Relaxed structures: K2TlPO4

Biaxial strain was applied to K2TlPO4 in the (001) plane. Positive strain is tensile. Indices refer to the conventional cell of the ordered crystal (Imm2). The atoms and the rest of the lattice relaxed, so that the only stress is the imposed one.

K2TlPO4 (Imm2), relaxed in PBEsol (VASP):
{"group": "Imm2", "cell": {"a": 5.671, "b": 8.034, "c": 6.015}, "sites": [["K", "4d", 0, 0.2392, 0.0033], ["O", "4c", 0.2235, 0.5, 0.293], ["O", "4d", 0, 0.3402, 0.5901], ["P", "2b", 0, 0.5, 0.4455], ["Tl", "2a", 0, 0, 0.4931]]}

K2TlPO4 (Imm2), -1.5% biaxial strain in the (001) plane, relaxed in HSE06 (VASP):
{"group": "Imm2", "cell": {"a": 5.629, "b": 8.062, "c": 6.117}, "sites": [["K", "4d", 0, 0.2393, 0.0011], ["O", "4c", 0.2224, 0.5, 0.2963], ["O", "4d", 0, 0.3426, 0.5868], ["P", "2b", 0, 0.5, 0.4455], ["Tl", "2a", 0, 0, 0.4975]]}

K2TlPO4 (Imm2), -1.5% biaxial strain in the (001) plane, relaxed in PBEsol (VASP):
{"group": "Imm2", "cell": {"a": 5.586, "b": 7.914, "c": 6.067}, "sites": [["K", "4d", 0, 0.2399, 0.003], ["O", "4c", 0.2261, 0.5, 0.2941], ["O", "4d", 0, 0.3385, 0.5901], ["P", "2b", 0, 0.5, 0.4455], ["Tl", "2a", 0, 0, 0.4915]]}

K2TlPO4 (Imm2), -1.5% biaxial strain in the (001) plane, relaxed in r2SCAN (VASP):
{"group": "Imm2", "cell": {"a": 5.579, "b": 7.943, "c": 6.069}, "sites": [["K", "4d", 0, 0.2405, 0.004], ["O", "4c", 0.2247, 0.5, 0.2949], ["O", "4d", 0, 0.3402, 0.5888], ["P", "2b", 0, 0.5, 0.4455], ["Tl", "2a", 0, 0, 0.4905]]}

K2TlPO4 (Imm2), -0.75% biaxial strain in the (001) plane, relaxed in HSE06 (VASP):
{"group": "Imm2", "cell": {"a": 5.672, "b": 8.123, "c": 6.091}, "sites": [["K", "4d", 0, 0.2391, 0.0012], ["O", "4c", 0.2211, 0.5, 0.2958], ["O", "4d", 0, 0.3436, 0.5869], ["P", "2b", 0, 0.5, 0.4455], ["Tl", "2a", 0, 0, 0.4982]]}

K2TlPO4 (Imm2), -0.75% biaxial strain in the (001) plane, relaxed in PBEsol (VASP):
{"group": "Imm2", "cell": {"a": 5.629, "b": 7.974, "c": 6.042}, "sites": [["K", "4d", 0, 0.2395, 0.0031], ["O", "4c", 0.2248, 0.5, 0.2936], ["O", "4d", 0, 0.3393, 0.59], ["P", "2b", 0, 0.5, 0.4455], ["Tl", "2a", 0, 0, 0.4924]]}

K2TlPO4 (Imm2), -0.75% biaxial strain in the (001) plane, relaxed in r2SCAN (VASP):
{"group": "Imm2", "cell": {"a": 5.622, "b": 8.003, "c": 6.043}, "sites": [["K", "4d", 0, 0.2401, 0.0041], ["O", "4c", 0.2234, 0.5, 0.2944], ["O", "4d", 0, 0.341, 0.5888], ["P", "2b", 0, 0.5, 0.4454], ["Tl", "2a", 0, 0, 0.4913]]}

K2TlPO4 (Imm2), +0.75% biaxial strain in the (001) plane, relaxed in HSE06 (VASP):
{"group": "Imm2", "cell": {"a": 5.758, "b": 8.246, "c": 6.037}, "sites": [["K", "4d", 0, 0.2389, 0.0015], ["O", "4c", 0.2185, 0.5, 0.2945], ["O", "4d", 0, 0.3454, 0.5872], ["P", "2b", 0, 0.5, 0.4454], ["Tl", "2a", 0, 0, 0.4995]]}

K2TlPO4 (Imm2), +0.75% biaxial strain in the (001) plane, relaxed in PBEsol (VASP):
{"group": "Imm2", "cell": {"a": 5.714, "b": 8.094, "c": 5.99}, "sites": [["K", "4d", 0, 0.2389, 0.0035], ["O", "4c", 0.2222, 0.5, 0.2924], ["O", "4d", 0, 0.3411, 0.5901], ["P", "2b", 0, 0.5, 0.4455], ["Tl", "2a", 0, 0, 0.4941]]}

K2TlPO4 (Imm2), +0.75% biaxial strain in the (001) plane, relaxed in r2SCAN (VASP):
{"group": "Imm2", "cell": {"a": 5.707, "b": 8.124, "c": 5.992}, "sites": [["K", "4d", 0, 0.2395, 0.0045], ["O", "4c", 0.2208, 0.5, 0.2932], ["O", "4d", 0, 0.3428, 0.5889], ["P", "2b", 0, 0.5, 0.4454], ["Tl", "2a", 0, 0, 0.4929]]}

K2TlPO4 (Imm2), +1.5% biaxial strain in the (001) plane, relaxed in HSE06 (VASP):
{"group": "Imm2", "cell": {"a": 5.801, "b": 8.307, "c": 6.01}, "sites": [["K", "4d", 0, 0.2389, 0.0018], ["O", "4c", 0.2171, 0.5, 0.2937], ["O", "4d", 0, 0.3463, 0.5874], ["P", "2b", 0, 0.5, 0.4454], ["Tl", "2a", 0, 0, 0.5001]]}

K2TlPO4 (Imm2), +1.5% biaxial strain in the (001) plane, relaxed in PBEsol (VASP):
{"group": "Imm2", "cell": {"a": 5.757, "b": 8.155, "c": 5.963}, "sites": [["K", "4d", 0, 0.2389, 0.0037], ["O", "4c", 0.2209, 0.5, 0.2917], ["O", "4d", 0, 0.342, 0.5902], ["P", "2b", 0, 0.5, 0.4454], ["Tl", "2a", 0, 0, 0.4948]]}

K2TlPO4 (Imm2), +1.5% biaxial strain in the (001) plane, relaxed in r2SCAN (VASP):
{"group": "Imm2", "cell": {"a": 5.749, "b": 8.185, "c": 5.967}, "sites": [["K", "4d", 0, 0.2393, 0.0048], ["O", "4c", 0.2195, 0.5, 0.2925], ["O", "4d", 0, 0.3437, 0.5889], ["P", "2b", 0, 0.5, 0.4453], ["Tl", "2a", 0, 0, 0.4937]]}

K2TlPO4 (Imm2), +1.5% biaxial strain in the (001) plane, other dimensions held, relaxed in HSE06 (VASP):
{"group": "Imm2", "cell": {"a": 5.801, "b": 8.307, "c": 6.064}, "sites": [["K", "4d", 0, 0.2389, 0.0002], ["O", "4c", 0.2172, 0.5, 0.2949], ["O", "4d", 0, 0.3464, 0.5865], ["P", "2b", 0, 0.5, 0.4453], ["Tl", "2a", 0, 0, 0.5028]]}

K2TlPO4 (Imm2), +1.5% biaxial strain in the (001) plane, other dimensions held, relaxed in PBEsol (VASP):
{"group": "Imm2", "cell": {"a": 5.757, "b": 8.155, "c": 6.015}, "sites": [["K", "4d", 0, 0.2389, 0.0022], ["O", "4c", 0.2209, 0.5, 0.2928], ["O", "4d", 0, 0.3421, 0.5893], ["P", "2b", 0, 0.5, 0.4454], ["Tl", "2a", 0, 0, 0.4974]]}

K2TlPO4 (Imm2), +1.5% biaxial strain in the (001) plane, other dimensions held, relaxed in r2SCAN (VASP):
{"group": "Imm2", "cell": {"a": 5.749, "b": 8.185, "c": 6.019}, "sites": [["K", "4d", 0, 0.2394, 0.0034], ["O", "4c", 0.2195, 0.5, 0.2936], ["O", "4d", 0, 0.3438, 0.588], ["P", "2b", 0, 0.5, 0.4452], ["Tl", "2a", 0, 0, 0.4962]]}
